Relaxed point defects in AlAsS (Pbam)

Each is one defect in a periodic cell, named by the atoms that it adds and removes. Nearby atoms may have rearranged, and its site needn't be the most stable one. Unless it was free, the lattice is the bulk crystal's, which may come from another functional.

P in place of one S atom (Al24As24PS23, charge -1), loosely relaxed in r2SCAN+rVV10:
72
Lattice="-9.9204 0 0 0 0 -10.8147 0 -15.2513 0" pbc="T T T"
As -0.848 -6.032 -10.813
Al -0.937 -13.167 -9.082
As -2.833 -14.703 -8.991
S -6.675 -11.899 -8.994
S -1.765 -10.98 -9.009
Al -5.95 -9.739 -9.018
As -7.778 -8.161 -9.025
As -2.151 -7.108 -9.012
Al -3.961 -5.503 -9.014
S -8.166 -4.274 -9.016
S -3.199 -3.333 -9.016
Al -8.923 -2.093 -9.016
As -7.109 -0.497 -8.992
As -4.146 -13.634 -7.207
S -9.504 -13.321 -7.188
Al -8.084 -11.521 -7.221
Al -3.146 -11.373 -7.22
S -4.532 -9.519 -7.208
As -9.066 -9.241 -7.217
As -0.85 -6.015 -7.215
S -5.382 -5.705 -7.212
Al -6.786 -3.875 -7.21
Al -1.822 -3.737 -7.212
S -0.42 -1.913 -7.209
As -5.801 -1.614 -7.203
As -2.827 -14.696 -5.41
Al -0.998 -13.108 -5.41
S -6.707 -11.9 -5.41
S -1.777 -10.948 -5.409
Al -5.949 -9.734 -5.408
As -7.778 -8.152 -5.41
As -2.145 -7.094 -5.41
Al -3.962 -5.5 -5.409
S -8.166 -4.292 -5.409
S -3.199 -3.33 -5.409
Al -8.916 -2.114 -5.409
As -7.097 -0.524 -5.409
As -4.145 -13.634 -3.616
S -9.505 -13.323 -3.63
Al -8.085 -11.523 -3.6
Al -3.146 -11.373 -3.6
S -4.529 -9.518 -3.609
As -9.066 -9.242 -3.607
As -0.852 -6.016 -3.599
S -5.382 -5.705 -3.607
Al -6.786 -3.875 -3.607
Al -1.822 -3.737 -3.605
S -0.42 -1.913 -3.61
As -5.8 -1.616 -3.612
As -2.833 -14.705 -1.827
S -6.676 -11.9 -1.826
S -1.763 -10.982 -1.811
Al -5.951 -9.74 -1.802
As -7.779 -8.162 -1.794
As -2.151 -7.107 -1.803
Al -3.961 -5.502 -1.804
S -8.165 -4.273 -1.803
S -3.2 -3.333 -1.802
Al -8.922 -2.093 -1.802
As -7.105 -0.5 -1.829
Al -0.937 -13.169 -1.735
P -9.391 -13.551 0.001
As -4.118 -13.644 -0.004
Al -8.115 -11.631 -0.003
Al -3.125 -11.378 -0.003
S -4.526 -9.532 -0.003
As -9.045 -9.291 -0.004
S -5.383 -5.687 -0.002
Al -6.787 -3.855 -0.001
Al -1.819 -3.754 -0.002
S -0.428 -1.929 -0.003
As -5.827 -1.571 0.001

P in place of one S atom (Al24As24PS23, charge +1), loosely relaxed in r2SCAN+rVV10:
72
Lattice="-9.9204 0 0 0 0 -10.8147 0 -15.2513 0" pbc="T T T"
As -4.04 -13.433 -10.804
Al -3.082 -11.093 -10.763
As -0.728 -5.999 -10.809
S -5.274 -5.731 -10.807
Al -6.679 -3.918 -10.809
Al -1.704 -3.727 -10.808
S -0.297 -1.897 -10.809
As -5.682 -1.652 -10.806
As -2.971 -14.706 -9.021
Al -1.191 -12.99 -9.03
S -6.828 -12.023 -9.027
P -1.643 -10.698 -9.017
Al -6.127 -9.819 -9.028
As -7.986 -8.246 -9.02
As -2.03 -7.071 -9.009
Al -3.855 -5.492 -9.006
S -8.059 -4.298 -9.008
S -3.083 -3.32 -9.006
Al -8.801 -2.116 -9.006
As -6.949 -0.547 -9.005
Al -3.088 -11.108 -7.282
S -9.691 -13.446 -7.222
As -4.049 -13.443 -7.242
Al -8.216 -11.695 -7.225
S -4.744 -9.506 -7.218
As -9.174 -9.415 -7.228
As -0.732 -6.003 -7.199
S -5.275 -5.733 -7.205
Al -6.679 -3.919 -7.204
Al -1.705 -3.729 -7.201
S -0.296 -1.901 -7.201
As -5.679 -1.654 -7.202
As -3.003 -14.692 -5.42
Al -1.162 -13.103 -5.431
S -6.825 -12.017 -5.42
S -1.828 -10.897 -5.371
Al -6.146 -9.812 -5.43
As -7.965 -8.212 -5.423
As -2.03 -7.096 -5.406
Al -3.853 -5.508 -5.404
S -8.054 -4.304 -5.401
S -3.088 -3.333 -5.4
Al -8.8 -2.124 -5.4
As -6.953 -0.551 -5.403
As -4.206 -13.534 -3.62
S -9.688 -13.406 -3.617
Al -8.203 -11.653 -3.618
Al -3.24 -11.252 -3.617
S -4.739 -9.522 -3.623
As -9.155 -9.364 -3.619
As -0.74 -6.015 -3.596
S -5.268 -5.738 -3.597
Al -6.675 -3.924 -3.598
Al -1.708 -3.737 -3.597
S -0.299 -1.906 -3.599
As -5.685 -1.655 -3.598
S -1.829 -10.889 -1.86
As -3.006 -14.685 -1.805
Al -1.163 -13.095 -1.806
S -6.823 -12.013 -1.815
Al -6.141 -9.809 -1.814
As -7.951 -8.204 -1.814
As -2.028 -7.094 -1.789
Al -3.851 -5.506 -1.793
S -8.057 -4.301 -1.798
S -3.087 -3.331 -1.796
Al -8.802 -2.121 -1.797
As -6.954 -0.549 -1.797
S -9.687 -13.441 -0.019
Al -8.217 -11.684 -0.016
S -4.743 -9.497 -0.02
As -9.166 -9.398 -0.023

P in place of one S atom (Al24As24PS23, atomic moments summing to 0.6 μB), loosely relaxed in r2SCAN+rVV10:
72
Lattice="-9.9204 0 0 0 0 -10.8147 0 -15.2513 0" pbc="T T T"
As -3.991 -13.511 -10.799
Al -3.005 -11.191 -10.746
As -2.833 -14.714 -9.01
Al -1.051 -13.021 -9.014
S -6.751 -11.977 -9.014
P -1.564 -10.752 -9.007
Al -6.01 -9.791 -9.013
As -7.866 -8.223 -9.008
As -2.15 -7.089 -9.015
Al -3.966 -5.498 -9.015
S -8.165 -4.29 -9.014
S -3.194 -3.328 -9.014
Al -8.917 -2.113 -9.014
As -7.077 -0.539 -9.013
Al -3.009 -11.199 -7.275
As -3.996 -13.517 -7.224
S -9.545 -13.428 -7.2
Al -8.138 -11.615 -7.21
S -4.612 -9.526 -7.206
As -9.106 -9.335 -7.198
As -0.842 -6.025 -7.207
S -5.385 -5.721 -7.213
Al -6.782 -3.894 -7.211
Al -1.814 -3.746 -7.212
S -0.415 -1.912 -7.209
As -5.787 -1.626 -7.207
As -2.865 -14.713 -5.405
Al -1.032 -13.125 -5.413
S -6.742 -11.972 -5.408
S -1.742 -10.939 -5.363
Al -6.014 -9.787 -5.414
As -7.823 -8.183 -5.408
As -2.145 -7.107 -5.41
Al -3.963 -5.511 -5.411
S -8.163 -4.295 -5.41
S -3.194 -3.34 -5.41
Al -8.914 -2.118 -5.408
As -7.079 -0.539 -5.407
As -4.131 -13.602 -3.609
S -9.544 -13.381 -3.604
Al -8.115 -11.575 -3.604
Al -3.15 -11.329 -3.606
S -4.598 -9.546 -3.61
As -9.08 -9.289 -3.608
As -0.844 -6.031 -3.604
S -5.379 -5.724 -3.606
Al -6.782 -3.9 -3.606
Al -1.815 -3.75 -3.607
S -0.417 -1.913 -3.607
As -5.79 -1.632 -3.606
As -2.868 -14.706 -1.801
Al -1.032 -13.119 -1.797
S -6.738 -11.969 -1.801
S -1.746 -10.934 -1.844
Al -6.009 -9.785 -1.803
As -7.814 -8.181 -1.805
As -2.145 -7.108 -1.802
Al -3.961 -5.511 -1.802
S -8.164 -4.294 -1.804
S -3.193 -3.339 -1.804
Al -8.916 -2.117 -1.805
As -7.079 -0.539 -1.808
S -9.544 -13.424 -0.011
Al -8.138 -11.608 -0.004
S -4.614 -9.524 -0.005
As -9.099 -9.323 -0.022
As -0.841 -6.023 -0.002
S -5.385 -5.719 -0.002
Al -6.784 -3.893 -0.001
Al -1.813 -3.745 0
S -0.416 -1.91 -0.003
As -5.788 -1.625 -0.002
